Relaxed surfaces of MgCuSb (F-43m)

Miller indices refer to the conventional cell with roughly a = 6.2 Å. A slab's termination, or an adsorbate's site, needn't be the most stable one. Unless it was free, the lattice is the bulk crystal's, which may come from another functional.

A (110) slab (4 Cu, 4 Mg and 4 Sb atoms), relaxed in RPBE:
12
Lattice="4.4661 0 0 0 6.3161 0 0 0 21.0192" pbc="T T F"
Sb 0 3.168 7.075
Mg 0 0.013 7.249
Cu 2.233 1.713 7.254
Sb 2.233 6.244 9.332
Mg 2.233 3.149 9.384
Cu 0 4.661 9.446
Cu 2.233 1.503 11.573
Mg 0 6.307 11.636
Sb 0 3.086 11.687
Mg 2.233 3.171 13.77
Cu 0 4.871 13.766
Sb 2.233 0.01 13.944

A (110) slab with H added as an adsorbate (8 Cu, 1 H, 8 Mg and 8 Sb atoms), relaxed in RPBE with the first 12 atoms held:
25
Lattice="4.4661 6.3161 0 -4.4661 6.3161 0 0 0 21.0192" pbc="T T F"
Sb 0 3.168 5.825
Sb 0 9.484 5.825
Mg 0 0.013 5.999
Mg 0 6.329 5.999
Cu -2.233 8.029 6.004
Cu 2.233 8.029 6.004
Sb -2.233 6.244 8.082
Sb 2.233 6.244 8.082
Mg -2.233 9.465 8.134
Mg 2.233 9.465 8.134
Cu 0 4.661 8.196
Cu 0 10.977 8.196
Sb -0.001 9.397 10.296
Mg -0.002 6.307 10.375
Cu -2.251 7.825 10.368
Cu 2.247 7.825 10.376
Sb -0.003 3.077 10.492
Mg 0 12.506 10.577
Cu -0.002 4.816 12.496
Mg -1.935 9.504 12.6
Mg 1.92 9.503 12.614
Sb -2.168 6.394 12.702
Sb 2.168 6.389 12.708
Cu -0.005 11.329 12.975
H 0.029 9.86 13.67

A (110) slab (8 Cu, 8 Mg and 8 Sb atoms), relaxed in RPBE with the first 12 atoms held:
24
Lattice="4.4661 6.3161 0 -4.4661 6.3161 0 0 0 21.0192" pbc="T T F"
Sb 0 3.168 5.825
Sb 0 9.484 5.825
Mg 0 0.013 5.999
Mg 0 6.329 5.999
Cu -2.233 8.029 6.004
Cu 2.233 8.029 6.004
Sb -2.233 6.244 8.082
Sb 2.233 6.244 8.082
Mg -2.233 9.465 8.134
Mg 2.233 9.465 8.134
Cu 0 4.661 8.196
Cu 0 10.977 8.196
Cu -2.228 7.819 10.327
Cu 2.228 7.819 10.327
Sb 0 3.078 10.431
Mg 0 6.304 10.378
Sb 0 9.399 10.433
Mg 0 12.621 10.391
Mg -2.234 3.184 12.511
Mg 2.234 3.184 12.511
Cu 0 4.862 12.505
Cu 0 11.194 12.512
Sb -2.226 6.324 12.7
Sb 2.226 6.324 12.7
